Relaxed structures from a DFT study of these cases:
- a 2-atom Ir cluster on a free monolayer of MoS2, with one top S in 16 missing
- a single Ir adatom on a free monolayer of MoS2, with one top S in 16 missing
- a 3-atom Ir cluster on a free monolayer of MoS2, with one top S in 16 missing
- a 4-atom Ir cluster on a free monolayer of MoS2, with one top S in 16 missing
- a 5-atom Ir cluster on a free monolayer of MoS2, with one top S in 16 missing
- a 6-atom Ir cluster on a free monolayer of MoS2, with one top S in 16 missing

They can include metastable forms and reference structures, such as a clean host or a free molecule. Learned potentials proposed many of the starting structures, and made any amorphous part.

A slab (IrMo16S31, net moment 1 μB), relaxed in r2SCAN+rVV10 with the first atom held:
48
Lattice="12.6927 0 0 -6.3464 10.9922 0 0 0 21.7" pbc="T T F"
S 1.587 0.916 2.052
S 4.756 0.898 2.091
S 7.926 0.895 2.096
S 11.089 0.915 2.063
S 3.161 3.647 2.079
S 6.338 3.64 2.091
S 9.502 3.647 2.093
S -0.019 3.662 2.078
S -1.612 6.402 2.094
S 1.558 6.393 2.078
S 4.739 6.375 2.052
S 7.917 6.386 2.064
S -0.015 9.148 2.093
S 3.144 9.139 2.063
S 6.345 9.137 2.067
S -3.179 9.15 2.064
Mo -0.003 1.82 3.622
Mo 3.163 1.82 3.636
Mo 9.514 1.814 3.646
Mo -1.605 4.567 3.644
Mo 1.572 4.564 3.635
Mo 4.744 4.558 3.636
Mo 7.917 4.566 3.646
Mo -3.208 7.324 3.639
Mo -0.019 7.315 3.644
Mo 3.161 7.3 3.622
Mo 6.313 7.286 3.602
Mo -4.761 10.089 3.603
Mo -1.603 10.06 3.646
Mo 1.578 10.053 3.646
Mo 4.757 10.053 3.588
Mo 6.339 1.812 3.65
S 1.562 0.882 5.179
S 4.746 0.901 5.2
S 7.931 0.893 5.205
S 11.138 0.868 5.173
S -0.011 3.647 5.188
S 3.158 3.648 5.193
S 6.332 3.647 5.2
S 9.507 3.648 5.203
S -1.615 6.404 5.195
S 1.575 6.394 5.188
S 4.756 6.414 5.179
S 7.884 6.43 5.189
S -0.014 9.143 5.203
S 3.209 9.119 5.173
S -3.235 9.157 5.189
Ir 6.272 9.179 5.384

A slab (IrMo16S31, net moment 1 μB), relaxed in r2SCAN+rVV10 with the first atom held:
48
Lattice="12.6927 0 0 -6.3464 10.9922 0 0 0 21.7" pbc="T T F"
S 1.587 0.916 2.052
S 3.166 3.644 2.025
S 6.345 3.655 2.038
S 1.572 6.408 2.038
S 4.773 6.406 2.042
S 7.941 6.419 2.038
S 3.17 9.176 2.038
S 6.361 9.178 2.025
S 4.766 0.909 2.065
S 7.93 0.916 2.068
S 11.102 0.93 2.053
S -0.014 3.662 2.053
S 9.508 3.671 2.068
S -1.587 6.416 2.068
S -3.163 9.159 2.065
S 0.008 9.156 2.07
Mo 0 1.833 3.609
Mo 3.171 1.827 3.609
Mo 6.345 1.834 3.62
Mo 9.515 1.836 3.619
Mo -1.591 4.584 3.619
Mo 1.589 4.569 3.596
Mo 4.741 4.553 3.577
Mo 7.912 4.593 3.613
Mo -3.175 7.329 3.62
Mo 0.006 7.322 3.621
Mo 3.184 7.323 3.563
Mo 6.361 7.359 3.577
Mo -4.756 10.081 3.609
Mo -1.58 10.073 3.624
Mo 1.596 10.075 3.621
Mo 4.771 10.081 3.596
S 1.637 6.388 5.149
S 3.22 9.13 5.149
S 1.586 0.917 5.167
S 4.759 0.916 5.174
S 7.934 0.917 5.177
S 11.109 0.915 5.162
S 0.003 3.663 5.162
S 3.183 3.681 5.153
S 6.311 3.699 5.163
S 9.505 3.673 5.17
S -1.586 6.412 5.177
S 7.886 6.427 5.164
S 6.337 9.144 5.154
S -3.173 9.162 5.174
S 0.012 9.154 5.179
Ir 4.703 6.445 5.358

A slab (IrMo16S31, net moment 1 μB), relaxed in PBEsol with the first atom held:
48
Lattice="12.6927 0 0 -6.3464 10.9922 0 0 0 21.7" pbc="T T F"
S 1.587 0.916 2.052
S 4.751 0.901 2.091
S 7.922 0.898 2.094
S 11.084 0.923 2.06
S 3.158 3.648 2.075
S 6.334 3.643 2.09
S -0.022 3.666 2.072
S 9.496 3.651 2.09
S -1.616 6.405 2.087
S 1.553 6.393 2.072
S 4.739 6.375 2.051
S 7.912 6.388 2.062
S 3.135 9.14 2.06
S 6.344 9.137 2.06
S -3.184 9.154 2.062
S -0.022 9.15 2.09
Mo -0.005 1.826 3.609
Mo 3.159 1.822 3.626
Mo 6.335 1.814 3.641
Mo 9.511 1.819 3.635
Mo -1.609 4.57 3.631
Mo 1.569 4.566 3.622
Mo 4.74 4.561 3.626
Mo 7.913 4.569 3.636
Mo -3.209 7.325 3.627
Mo -0.023 7.316 3.631
Mo 3.155 7.299 3.609
Mo 6.314 7.293 3.593
Mo -4.767 10.085 3.594
Mo -1.608 10.062 3.636
Mo 1.572 10.054 3.635
Mo 4.752 10.056 3.575
S 1.556 0.881 5.159
S 4.741 0.903 5.183
S 7.927 0.895 5.186
S 11.139 0.875 5.151
S -0.014 3.651 5.167
S 3.154 3.651 5.175
S 6.327 3.65 5.183
S 9.503 3.652 5.184
S -1.617 6.405 5.175
S 1.57 6.395 5.167
S 4.754 6.42 5.159
S 7.883 6.435 5.17
S -0.019 9.144 5.184
S 3.205 9.116 5.151
S -3.239 9.155 5.17
Ir 6.242 9.196 5.352

A slab (IrMo16S31, net moment 1 μB), relaxed in rev-vdW-DF2 with the first atom held:
48
Lattice="12.6927 0 0 -6.3464 10.9922 0 0 0 21.7" pbc="T T F"
S 1.587 0.916 2.052
S 4.754 0.901 2.088
S 7.926 0.899 2.092
S 11.089 0.919 2.064
S 6.338 3.644 2.088
S -0.019 3.665 2.073
S 3.16 3.65 2.074
S 9.501 3.651 2.089
S -1.613 6.406 2.088
S 1.557 6.395 2.073
S 4.74 6.379 2.052
S 7.915 6.391 2.062
S 3.143 9.142 2.064
S 6.345 9.14 2.064
S -3.182 9.154 2.063
S -0.017 9.151 2.089
Mo -0.002 1.827 3.63
Mo 3.162 1.823 3.643
Mo 1.572 4.567 3.641
Mo 4.743 4.561 3.643
Mo -3.206 7.326 3.647
Mo 3.158 7.301 3.63
Mo 6.317 7.293 3.615
Mo -4.762 10.087 3.616
Mo 4.758 10.056 3.603
Mo 6.339 1.815 3.657
Mo 9.513 1.819 3.654
Mo -1.605 4.57 3.651
Mo 7.917 4.569 3.654
Mo -0.019 7.317 3.651
Mo -1.604 10.063 3.654
Mo 1.576 10.056 3.654
S 1.562 0.885 5.198
S 4.745 0.904 5.219
S 7.93 0.896 5.224
S 11.138 0.879 5.193
S -0.011 3.652 5.207
S 3.158 3.651 5.212
S 6.331 3.651 5.219
S 9.506 3.653 5.222
S -1.613 6.406 5.214
S 1.573 6.395 5.207
S 4.755 6.417 5.198
S 7.887 6.433 5.21
S -0.016 9.145 5.222
S 3.203 9.119 5.193
S -3.232 9.158 5.21
Ir 6.261 9.188 5.404

A slab (Ir2Mo16S31), relaxed in r2SCAN+rVV10 with the first atom held:
49
Lattice="12.6927 0 0 -6.3464 10.9922 0 0 0 21.7" pbc="T T F"
S 1.587 0.916 2.052
S 4.764 0.898 2.055
S 7.935 0.889 2.065
S 11.112 0.91 2.056
S 0.014 3.648 2.08
S 3.182 3.648 2.078
S 6.341 3.649 2.065
S 9.532 3.651 2.058
S -1.575 6.401 2.081
S 1.607 6.404 2.102
S 4.753 6.389 2.057
S 7.949 6.39 2.055
S -3.153 9.13 2.053
S 0.009 9.145 2.078
S 3.168 9.136 2.058
S 6.348 9.14 2.142
Mo -0.007 1.807 3.639
Mo 3.195 1.805 3.62
Mo 6.347 1.812 3.62
Mo 9.52 1.819 3.614
Mo -1.579 4.564 3.625
Mo 1.597 4.56 3.641
Mo 4.763 4.566 3.629
Mo 7.94 4.556 3.613
Mo -3.181 7.305 3.639
Mo 0.005 7.318 3.641
Mo 6.313 7.254 3.615
Mo -4.714 10.082 3.576
Mo -1.58 10.078 3.62
Mo 1.593 10.056 3.629
Mo 4.697 10.055 3.616
Mo 3.198 7.322 3.654
S 1.57 0.891 5.202
S 4.77 0.901 5.189
S 7.933 0.908 5.173
S 11.093 0.889 5.165
S -0.001 3.649 5.183
S 3.185 3.632 5.183
S 6.357 3.636 5.173
S 9.52 3.644 5.174
S -1.582 6.388 5.184
S 1.596 6.397 5.195
S 7.92 6.384 5.164
S -3.185 9.128 5.202
S -0.003 9.156 5.184
S 4.772 6.397 5.27
S 3.185 9.148 5.271
Ir 5.516 8.659 5.699
Ir -5.184 9.812 6.098

A slab (Ir2Mo16S31, net moment 4 μB), relaxed in r2SCAN+rVV10 with the first atom held:
49
Lattice="12.6927 0 0 -6.3464 10.9922 0 0 0 21.7" pbc="T T F"
S 1.587 0.916 2.052
S -3.196 9.199 2.05
S 6.337 9.166 2.01
S 4.753 0.937 2.097
S 7.924 0.929 2.105
S 11.077 0.915 2.057
S -0.018 3.678 2.074
S 3.168 3.673 2.085
S 6.344 3.681 2.129
S 9.49 3.676 2.123
S -1.604 6.433 2.079
S 1.574 6.433 2.074
S 4.765 6.426 2.055
S 7.898 6.409 2.083
S -0.005 9.187 2.09
S 3.168 9.196 2.058
Mo -0.014 1.82 3.61
Mo 3.155 1.837 3.642
Mo -1.596 4.604 3.64
Mo 1.576 4.594 3.627
Mo 4.741 4.61 3.647
Mo -3.207 7.37 3.612
Mo -0.012 7.351 3.635
Mo 3.182 7.36 3.612
Mo 6.324 7.39 3.587
Mo -4.82 10.072 3.572
Mo -1.609 10.093 3.636
Mo 4.8 10.067 3.572
Mo 6.34 1.834 3.663
Mo 9.511 1.823 3.659
Mo 7.917 4.607 3.67
Mo 1.588 10.09 3.652
S 1.528 0.867 5.163
S 4.732 0.916 5.206
S 7.929 0.918 5.222
S 11.151 0.851 5.171
S -0.002 3.661 5.174
S 3.142 3.68 5.194
S -1.617 6.447 5.179
S 1.589 6.436 5.174
S 4.772 6.494 5.17
S 7.872 6.579 5.224
S -3.26 9.19 5.163
S -0.016 9.172 5.197
S 3.249 9.171 5.166
S 6.273 3.659 5.262
S 9.564 3.659 5.259
Ir 7.916 4.68 6.501
Ir 7.896 4.818 8.794

A slab (Ir2Mo16S31, net moment 4 μB), relaxed in r2SCAN+rVV10 with the first atom held:
49
Lattice="12.6927 0 0 -6.3464 10.9922 0 0 0 21.7" pbc="T T F"
S 1.587 0.916 2.052
S 11.075 0.92 2.046
S 7.892 6.427 2.046
S -3.2 9.201 2.046
S 3.162 9.197 2.046
S 6.328 9.179 1.996
S 4.744 0.939 2.097
S 7.912 0.936 2.098
S -0.004 3.687 2.11
S 3.153 3.684 2.126
S 6.326 3.679 2.097
S 9.494 3.677 2.084
S -1.607 6.432 2.072
S 1.572 6.417 2.109
S 4.768 6.424 2.052
S -0.017 9.188 2.084
Mo -0.014 1.804 3.612
Mo 9.509 1.841 3.641
Mo -1.62 4.607 3.635
Mo 7.909 4.609 3.637
Mo -3.218 7.362 3.603
Mo -0.033 7.356 3.635
Mo 3.198 7.367 3.611
Mo 6.329 7.404 3.567
Mo -4.827 10.066 3.567
Mo -1.616 10.095 3.637
Mo 1.581 10.093 3.64
Mo 4.787 10.069 3.561
Mo 3.145 1.823 3.651
Mo 6.328 1.851 3.657
Mo 1.572 4.597 3.671
Mo 4.761 4.621 3.651
S 1.52 0.85 5.17
S 4.739 0.916 5.208
S 7.927 0.928 5.203
S 11.127 0.855 5.162
S -0.082 3.627 5.235
S 6.343 3.694 5.208
S 9.494 3.684 5.195
S -1.632 6.447 5.177
S 1.585 6.515 5.234
S 4.791 6.516 5.17
S 7.878 6.506 5.156
S -3.274 9.173 5.156
S -0.023 9.185 5.195
S 3.244 9.185 5.162
S 3.214 3.649 5.258
Ir 1.555 4.608 6.505
Ir 1.51 4.643 8.803

A slab (Ir2Mo16S31), relaxed in PBEsol with the first atom held:
49
Lattice="12.6927 0 0 -6.3464 10.9922 0 0 0 21.7" pbc="T T F"
S 1.587 0.916 2.052
S 4.762 0.891 2.057
S 7.933 0.88 2.066
S 11.11 0.907 2.053
S 0.015 3.643 2.083
S 3.181 3.642 2.081
S 6.338 3.642 2.066
S 9.534 3.646 2.057
S -1.575 6.396 2.083
S 1.611 6.4 2.106
S 4.751 6.379 2.05
S 7.95 6.38 2.053
S -3.151 9.123 2.05
S 0.007 9.138 2.081
S 3.164 9.13 2.05
S 6.346 9.133 2.134
Mo -0.008 1.8 3.633
Mo 3.194 1.798 3.616
Mo 6.346 1.805 3.612
Mo 9.519 1.815 3.604
Mo 7.941 4.548 3.604
Mo -1.579 4.558 3.617
Mo 1.599 4.554 3.637
Mo 4.762 4.561 3.623
Mo 6.314 7.242 3.598
Mo -3.182 7.299 3.632
Mo 0.007 7.312 3.636
Mo 3.207 7.321 3.646
Mo 1.594 10.047 3.623
Mo -4.712 10.078 3.563
Mo -1.583 10.072 3.616
Mo 4.692 10.051 3.598
S 11.089 0.88 5.146
S 7.916 6.376 5.146
S 1.566 0.881 5.186
S 4.769 0.895 5.176
S 7.932 0.903 5.157
S -0.002 3.644 5.169
S 3.186 3.626 5.171
S 6.358 3.63 5.157
S 9.52 3.638 5.159
S -1.583 6.382 5.168
S 1.602 6.395 5.179
S -3.191 9.12 5.186
S -0.004 9.151 5.17
S 4.778 6.393 5.253
S 3.189 9.146 5.253
Ir 5.495 8.641 5.679
Ir -5.197 9.797 6.062

A slab (Ir2Mo16S31), relaxed in rev-vdW-DF2 with the first atom held:
49
Lattice="12.6927 0 0 -6.3464 10.9922 0 0 0 21.7" pbc="T T F"
S 1.587 0.916 2.052
S 4.765 0.903 2.046
S 4.754 6.397 2.049
S 3.171 9.14 2.049
S 7.938 0.894 2.057
S 11.113 0.912 2.053
S 0.013 3.652 2.076
S 3.181 3.654 2.07
S 6.342 3.656 2.057
S 9.533 3.656 2.054
S -1.578 6.407 2.076
S 1.607 6.409 2.096
S 7.946 6.398 2.053
S -3.159 9.137 2.052
S 0.008 9.149 2.07
S 6.348 9.146 2.132
Mo -0.005 1.81 3.647
Mo 3.197 1.81 3.624
Mo 6.348 1.818 3.623
Mo 9.521 1.824 3.619
Mo -1.579 4.569 3.631
Mo 1.598 4.564 3.646
Mo 4.763 4.572 3.632
Mo 7.94 4.562 3.619
Mo -3.181 7.312 3.648
Mo 0.005 7.323 3.646
Mo 6.311 7.265 3.622
Mo -4.72 10.084 3.593
Mo -1.58 10.085 3.625
Mo 1.594 10.06 3.632
Mo 4.701 10.055 3.622
Mo 3.201 7.329 3.659
S 1.574 0.905 5.222
S 4.772 0.908 5.205
S 7.932 0.914 5.189
S 11.093 0.891 5.183
S 3.187 3.638 5.199
S 6.357 3.642 5.189
S 9.52 3.649 5.193
S -0.001 3.655 5.202
S -1.582 6.393 5.202
S 1.597 6.403 5.21
S 7.917 6.39 5.183
S -3.176 9.132 5.222
S -0.003 9.162 5.199
S 4.769 6.397 5.288
S 3.178 9.153 5.288
Ir 5.511 8.663 5.737
Ir -5.179 9.819 6.14

A slab (Ir2Mo16S31, net moment 4 μB), relaxed in PBEsol with the first atom held:
49
Lattice="12.6927 0 0 -6.3464 10.9922 0 0 0 21.7" pbc="T T F"
S 1.587 0.916 2.052
S -3.188 9.202 2.049
S 6.327 9.163 2.03
S 4.756 0.932 2.1
S 7.919 0.935 2.106
S 11.071 0.908 2.062
S -0.018 3.679 2.078
S 3.169 3.676 2.087
S 6.343 3.679 2.135
S 9.486 3.678 2.127
S -1.606 6.428 2.079
S 1.576 6.43 2.075
S 4.766 6.422 2.062
S 7.892 6.403 2.087
S -0.015 9.188 2.087
S 3.175 9.197 2.06
Mo -0.015 1.817 3.602
Mo 3.153 1.838 3.632
Mo -1.597 4.602 3.637
Mo 1.576 4.593 3.623
Mo 4.738 4.608 3.647
Mo -0.013 7.35 3.623
Mo -3.209 7.37 3.601
Mo 3.181 7.359 3.607
Mo 6.324 7.379 3.59
Mo -4.812 10.073 3.562
Mo -1.609 10.091 3.637
Mo 1.585 10.087 3.636
Mo 4.792 10.071 3.581
Mo 6.338 1.832 3.663
Mo 9.51 1.825 3.653
Mo 7.916 4.607 3.669
S 1.531 0.866 5.146
S -3.261 9.188 5.149
S 4.726 0.918 5.194
S 7.93 0.91 5.204
S 11.148 0.86 5.162
S -0.003 3.655 5.16
S 3.14 3.674 5.182
S 9.561 3.658 5.247
S 1.586 6.438 5.158
S -1.619 6.451 5.161
S 4.767 6.489 5.159
S 7.879 6.575 5.211
S -0.011 9.169 5.18
S 3.232 9.172 5.154
S 6.274 3.657 5.253
Ir 7.915 4.684 6.489
Ir 7.891 4.815 8.773

A slab (Ir2Mo16S31, net moment 4 μB), relaxed in rev-vdW-DF2 with the first atom held:
49
Lattice="12.6927 0 0 -6.3464 10.9922 0 0 0 21.7" pbc="T T F"
S 1.587 0.916 2.052
S -3.192 9.198 2.048
S 6.334 9.164 2.009
S 4.754 0.935 2.097
S 7.921 0.93 2.104
S 11.075 0.913 2.058
S -0.018 3.678 2.076
S 3.169 3.673 2.086
S 6.346 3.68 2.134
S 9.486 3.677 2.128
S -1.604 6.429 2.078
S 1.575 6.43 2.074
S 4.765 6.422 2.057
S 7.896 6.404 2.087
S -0.009 9.186 2.087
S 3.17 9.195 2.057
Mo -0.015 1.819 3.622
Mo 1.576 4.593 3.64
Mo -0.012 7.349 3.644
Mo -3.207 7.37 3.621
Mo 3.181 7.358 3.622
Mo 6.323 7.388 3.6
Mo -4.819 10.069 3.58
Mo -1.609 10.091 3.65
Mo 4.8 10.066 3.587
Mo 3.155 1.837 3.653
Mo 6.34 1.831 3.678
Mo 9.51 1.822 3.671
Mo -1.596 4.603 3.654
Mo 4.74 4.609 3.661
Mo 7.917 4.607 3.692
Mo 1.587 10.088 3.659
S 1.529 0.863 5.185
S 4.73 0.915 5.23
S 7.93 0.913 5.244
S 11.15 0.851 5.196
S -0.002 3.658 5.199
S 3.141 3.677 5.22
S -1.617 6.448 5.2
S 1.589 6.437 5.196
S 4.77 6.493 5.194
S 7.873 6.587 5.248
S -3.26 9.189 5.186
S -0.014 9.169 5.219
S 3.245 9.17 5.189
S 6.268 3.653 5.289
S 9.568 3.654 5.285
Ir 7.914 4.685 6.555
Ir 7.888 4.818 8.856

A slab (Ir3Mo16S31, net moment 1 μB), relaxed in r2SCAN+rVV10 with the first atom held:
50
Lattice="12.6927 0 0 -6.3464 10.9922 0 0 0 21.7" pbc="T T F"
S 1.587 0.916 2.052
S 0.004 3.666 2.044
S 3.179 3.659 2.046
S 6.35 3.653 2.048
S 9.522 3.659 2.047
S -1.584 6.416 2.047
S 1.592 6.416 2.047
S 4.768 0.915 2.053
S 7.933 0.915 2.053
S 11.114 0.915 2.052
S 4.759 6.409 2.058
S 7.942 6.409 2.059
S -3.179 9.158 2.069
S 0.004 9.167 2.054
S 3.187 9.158 2.068
S 6.351 9.138 2.257
Mo 0.004 1.847 3.622
Mo 3.188 1.833 3.609
Mo 6.35 1.83 3.619
Mo 9.514 1.833 3.609
Mo -1.583 4.58 3.599
Mo 1.591 4.58 3.599
Mo 4.768 4.561 3.606
Mo 7.933 4.561 3.606
Mo -3.159 7.318 3.629
Mo 0.004 7.329 3.602
Mo 3.168 7.318 3.629
Mo -1.579 10.087 3.614
Mo 1.587 10.087 3.614
Mo 4.697 10.134 3.649
Mo 6.35 7.21 3.658
Mo -4.689 10.135 3.65
S 4.767 0.92 5.176
S 7.935 0.919 5.176
S 1.583 0.98 5.201
S 11.118 0.979 5.201
S 0.004 3.688 5.159
S 3.179 3.661 5.155
S 6.35 3.657 5.173
S 9.522 3.661 5.156
S -1.561 6.399 5.163
S 1.57 6.399 5.162
S 4.703 6.376 5.209
S 7.998 6.376 5.209
S -3.132 9.122 5.209
S 3.141 9.122 5.209
S 0.004 9.163 5.161
Ir 6.35 7.704 6.162
Ir -5.133 9.876 6.188
Ir 5.14 9.875 6.189

A slab (Ir3Mo16S31, net moment 1 μB), relaxed in r2SCAN+rVV10 with the first atom held:
50
Lattice="12.6927 0 0 -6.3464 10.9922 0 0 0 21.7" pbc="T T F"
S 1.587 0.916 2.052
S 4.745 6.442 1.939
S 7.991 6.458 1.949
S 3.155 9.211 1.945
S 4.765 0.967 1.976
S 7.943 0.97 1.969
S 11.134 1.005 1.957
S 0.013 3.698 2.008
S 3.165 3.696 1.986
S 6.356 3.718 1.968
S 9.544 3.721 1.973
S -1.589 6.474 2.006
S 1.584 6.458 2.001
S -3.213 9.233 2.05
S -0.019 9.208 1.985
S 6.363 9.217 2.023
Mo 6.359 1.888 3.527
Mo 9.533 1.892 3.525
Mo -1.578 4.631 3.549
Mo 4.756 4.628 3.52
Mo 7.953 4.63 3.522
Mo 6.352 7.309 3.478
Mo 3.19 7.388 3.526
Mo 1.582 10.123 3.52
Mo 4.71 10.155 3.494
Mo -0.003 1.866 3.581
Mo 3.211 1.869 3.551
Mo 1.595 4.623 3.555
Mo -3.182 7.378 3.577
Mo 0 7.385 3.554
Mo -4.795 10.101 3.62
Mo -1.577 10.162 3.55
S 4.796 0.985 5.113
S 7.944 0.969 5.074
S 11.095 0.951 5.093
S 0.002 3.723 5.113
S 3.197 3.721 5.097
S 6.357 3.721 5.072
S 9.522 3.712 5.092
S -1.575 6.455 5.111
S 1.604 6.471 5.093
S 4.78 6.484 5.09
S 7.919 6.455 5.085
S 0.017 9.223 5.097
S 3.191 9.219 5.09
S 1.623 1.019 5.189
S -3.105 9.211 5.19
Ir 5.945 8.946 5.41
Ir -4.824 10.089 6.39
Ir 6.267 9.166 7.788

A slab (Ir3Mo16S31, net moment 1 μB), relaxed in PBEsol with the first atom held:
50
Lattice="12.6927 0 0 -6.3464 10.9922 0 0 0 21.7" pbc="T T F"
S 1.587 0.916 2.052
S 4.767 0.909 2.061
S 7.93 0.909 2.061
S 11.11 0.915 2.051
S 6.348 3.646 2.057
S 0.002 3.663 2.051
S 3.177 3.655 2.055
S 9.52 3.656 2.054
S -1.583 6.408 2.054
S 1.587 6.409 2.053
S 4.755 6.399 2.06
S 7.942 6.399 2.06
S -3.175 9.153 2.067
S 0.002 9.161 2.062
S 3.179 9.153 2.067
S 6.348 9.131 2.246
Mo 0.001 1.842 3.616
Mo 3.185 1.828 3.607
Mo 6.348 1.824 3.619
Mo 9.511 1.828 3.607
Mo -1.586 4.574 3.6
Mo 1.589 4.574 3.6
Mo 4.766 4.557 3.606
Mo 7.93 4.557 3.606
Mo 6.348 7.2 3.646
Mo -3.16 7.313 3.623
Mo 0.002 7.323 3.603
Mo 3.164 7.313 3.623
Mo -4.689 10.132 3.634
Mo -1.581 10.081 3.614
Mo 1.585 10.08 3.614
Mo 4.693 10.132 3.634
S 0.002 3.681 5.149
S 3.178 3.654 5.148
S 9.518 3.654 5.147
S 4.763 0.914 5.167
S 7.934 0.914 5.167
S 1.578 0.971 5.189
S 11.118 0.971 5.189
S 6.349 3.652 5.165
S -1.566 6.395 5.152
S 1.57 6.394 5.152
S 4.697 6.375 5.199
S 8 6.375 5.2
S -3.14 9.117 5.195
S 3.144 9.117 5.195
S 0.002 9.158 5.153
Ir 6.348 7.71 6.121
Ir -5.128 9.878 6.156
Ir 5.131 9.878 6.156

A slab (Ir3Mo16S31, net moment 1 μB), relaxed in rev-vdW-DF2 with the first atom held:
50
Lattice="12.6927 0 0 -6.3464 10.9922 0 0 0 21.7" pbc="T T F"
S 1.587 0.916 2.052
S 4.767 0.92 2.047
S 7.935 0.92 2.047
S 0.005 3.669 2.039
S 3.181 3.666 2.041
S 6.351 3.661 2.042
S 9.522 3.666 2.042
S -1.586 6.424 2.043
S 1.596 6.424 2.043
S 0.005 9.174 2.049
S 11.116 0.916 2.052
S 4.764 6.419 2.06
S 7.938 6.419 2.06
S -3.183 9.166 2.069
S 3.193 9.166 2.069
S 6.351 9.145 2.25
Mo 3.189 1.839 3.615
Mo 6.351 1.837 3.623
Mo 9.514 1.839 3.615
Mo 0.005 1.853 3.631
Mo -1.583 4.586 3.605
Mo 1.592 4.586 3.605
Mo 4.77 4.568 3.614
Mo 7.933 4.568 3.613
Mo -3.159 7.325 3.64
Mo 0.005 7.335 3.608
Mo 3.169 7.325 3.639
Mo -1.578 10.094 3.621
Mo 1.587 10.094 3.621
Mo 6.351 7.221 3.675
Mo -4.694 10.139 3.667
Mo 4.704 10.139 3.667
S 4.768 0.927 5.194
S 7.934 0.927 5.194
S 1.586 0.996 5.224
S 11.116 0.996 5.224
S 0.005 3.697 5.177
S 3.179 3.667 5.174
S 6.351 3.662 5.192
S 9.523 3.667 5.174
S -1.558 6.404 5.181
S 1.568 6.404 5.181
S 4.694 6.375 5.234
S 8.008 6.375 5.234
S -3.123 9.128 5.232
S 3.133 9.128 5.232
S 0.005 9.168 5.18
Ir 6.351 7.71 6.189
Ir -5.12 9.893 6.226
Ir 5.13 9.893 6.226

A slab (Ir3Mo16S31, net moment 1 μB), relaxed in PBEsol with the first atom held:
50
Lattice="12.6927 0 0 -6.3464 10.9922 0 0 0 21.7" pbc="T T F"
S 1.587 0.916 2.052
S 4.744 6.438 1.939
S 7.996 6.456 1.948
S 3.148 9.209 1.942
S 4.764 0.967 1.977
S 7.942 0.969 1.97
S 11.135 1.012 1.955
S 0.013 3.698 2.011
S 3.164 3.696 1.991
S 6.354 3.718 1.97
S 9.546 3.724 1.972
S -1.59 6.476 2.009
S 1.584 6.458 2.006
S -3.214 9.233 2.05
S -0.02 9.208 1.989
S 6.363 9.217 2.017
Mo 3.211 1.868 3.546
Mo 6.359 1.888 3.521
Mo 9.532 1.895 3.516
Mo -1.578 4.632 3.542
Mo 4.755 4.63 3.516
Mo 7.955 4.629 3.513
Mo 6.352 7.308 3.466
Mo -0.001 7.386 3.55
Mo 3.194 7.39 3.52
Mo 1.582 10.122 3.515
Mo -1.579 10.163 3.545
Mo 4.707 10.157 3.477
Mo -0.004 1.867 3.575
Mo 1.595 4.622 3.551
Mo -3.184 7.378 3.572
Mo -4.798 10.1 3.608
S 4.797 0.985 5.1
S 7.945 0.97 5.059
S 11.09 0.95 5.073
S 0 3.724 5.099
S 3.197 3.719 5.085
S 6.358 3.722 5.057
S 9.521 3.712 5.076
S -1.576 6.455 5.097
S 1.606 6.472 5.078
S 4.785 6.491 5.079
S 7.916 6.451 5.067
S 0.016 9.225 5.084
S 3.201 9.217 5.078
S 1.622 1.016 5.172
S -3.11 9.213 5.172
Ir 5.915 8.94 5.391
Ir -4.837 10.082 6.347
Ir 6.269 9.164 7.762

A slab (Ir3Mo16S31, net moment 1 μB), relaxed in rev-vdW-DF2 with the first atom held:
50
Lattice="12.6927 0 0 -6.3464 10.9922 0 0 0 21.7" pbc="T T F"
S 1.587 0.916 2.052
S 4.747 6.445 1.936
S 7.989 6.461 1.947
S 3.154 9.213 1.94
S 4.764 0.969 1.97
S 7.944 0.972 1.963
S 11.134 1.006 1.955
S 0.011 3.699 2.005
S 3.165 3.698 1.983
S 6.355 3.722 1.963
S 9.544 3.725 1.969
S -1.592 6.478 2.004
S 1.583 6.46 1.999
S -0.02 9.211 1.982
S 6.365 9.22 2.021
S -3.216 9.236 2.05
Mo 6.359 1.891 3.533
Mo 9.532 1.896 3.532
Mo 4.756 4.631 3.527
Mo 7.954 4.632 3.529
Mo 6.351 7.313 3.49
Mo 3.191 7.391 3.534
Mo 1.582 10.125 3.527
Mo 4.71 10.156 3.502
Mo -0.005 1.868 3.59
Mo 3.213 1.871 3.559
Mo -1.579 4.634 3.557
Mo 1.594 4.624 3.563
Mo -3.185 7.381 3.586
Mo -0.002 7.388 3.562
Mo -4.798 10.102 3.635
Mo -1.577 10.166 3.558
S 4.798 0.989 5.132
S 7.943 0.972 5.092
S 11.091 0.954 5.112
S 0.001 3.726 5.132
S 3.197 3.723 5.117
S 6.356 3.723 5.09
S 9.521 3.714 5.112
S -1.576 6.457 5.131
S 1.604 6.473 5.111
S 4.777 6.484 5.113
S 7.918 6.453 5.106
S 0.018 9.226 5.116
S 3.189 9.219 5.112
S 1.625 1.031 5.211
S -3.097 9.211 5.212
Ir 5.934 8.95 5.437
Ir -4.818 10.096 6.42
Ir 6.266 9.166 7.834
